Relaxed surfaces of AcRu2C2 (Fddd)

Miller indices refer to the conventional cell with roughly a = 6.5 Å, b = 9.2 Å, c = 9.9 Å. A slab's termination, or an adsorbate's site, needn't be the most stable one. Unless it was free, the lattice is the bulk crystal's, which may come from another functional.

A (111) slab with C added as an adsorbate (4 Ac, 9 C and 8 Ru atoms), relaxed in RPBE with the first 11 atoms held:
21
Lattice="5.6591 0 0 -1.7878 5.6988 0 0 0 23.9679" pbc="T T F"
Ac 4.387 1.355 6.549
C 2.893 3.549 7.221
Ru 1.5 2.179 7.476
C 1.898 0.357 8.106
Ru -1.274 4.44 8.275
Ru 1.558 4.676 8.387
C 0.039 2.933 8.638
Ru 0.326 1.11 9.646
C 2.981 5.164 9.78
Ac 3.213 2.194 10.189
Ac 0.362 4.345 11.279
C 0.495 1.447 11.687
Ru 3.311 5.43 11.764
C 3.607 3.684 12.778
Ru 1.68 1.735 13.256
Ru 4.503 1.975 13.286
C 3.18 0.454 13.387
Ru 2.113 4.399 13.933
C 0.993 3.108 14.859
C 0.138 2.074 14.965
Ac -0.978 5.126 15.117

A (111) slab with C added as an adsorbate (4 Ac, 9 C and 8 Ru atoms), relaxed in RPBE with the first 11 atoms held:
21
Lattice="5.6591 0 0 -1.7878 5.6988 0 0 0 23.9679" pbc="T T F"
Ac 4.387 1.355 6.549
C 2.893 3.549 7.221
Ru 1.5 2.179 7.476
C 1.898 0.357 8.106
Ru -1.274 4.44 8.275
Ru 1.558 4.676 8.387
C 0.039 2.933 8.638
Ru 0.326 1.11 9.646
C 2.981 5.164 9.78
Ac 3.213 2.194 10.189
Ac 0.362 4.345 11.279
C 0.565 1.404 11.694
Ru 3.259 5.416 11.795
C 3.5 3.602 12.841
Ru 2.009 1.827 13.053
Ru 4.809 2.08 13.167
C 3.473 0.466 13.295
Ru 2.09 4.385 13.995
C 0.557 2.855 14.461
Ac -0.928 5.29 15.07
C 0.85 3.479 15.612

A (111) slab with O added as an adsorbate (4 Ac, 8 C, 1 O and 8 Ru atoms), relaxed in RPBE with the first 11 atoms held:
21
Lattice="5.6591 0 0 -1.7878 5.6988 0 0 0 23.9679" pbc="T T F"
Ac 4.387 1.355 6.549
C 2.893 3.549 7.221
Ru 1.5 2.179 7.476
C 1.898 0.357 8.106
Ru -1.274 4.44 8.275
Ru 1.558 4.676 8.387
C 0.039 2.933 8.638
Ru 0.326 1.11 9.646
C 2.981 5.164 9.78
Ac 3.213 2.194 10.189
Ac 0.362 4.345 11.279
C 0.617 1.388 11.66
Ru 3.226 5.439 11.845
C 3.53 3.619 12.844
Ru 2.094 1.92 13.033
C 3.514 0.46 13.143
Ru 4.907 2.137 13.152
Ru 2.081 4.419 14.073
C 0.731 2.985 14.168
Ac -0.561 5.436 15.249
O 1.536 5.293 15.886

A (111) slab (4 Ac, 8 C and 8 Ru atoms), relaxed in RPBE with the first 11 atoms held:
20
Lattice="5.6591 0 0 -1.7878 5.6988 0 0 0 23.9679" pbc="T T F"
Ac 4.387 1.355 6.549
C 2.893 3.549 7.221
Ru 1.5 2.179 7.476
C 1.898 0.357 8.106
Ru -1.274 4.44 8.275
Ru 1.558 4.676 8.387
C 0.039 2.933 8.638
Ru 0.326 1.11 9.646
C 2.981 5.164 9.78
Ac 3.213 2.194 10.189
Ac 0.362 4.345 11.279
C 0.593 1.372 11.689
Ru 3.249 5.428 11.821
C 3.535 3.607 12.828
Ru 2.017 1.864 13.078
Ru 4.846 2.1 13.189
C 3.465 0.485 13.366
Ru 2.072 4.36 13.993
C 0.679 2.991 14.241
Ac -0.811 5.191 14.915
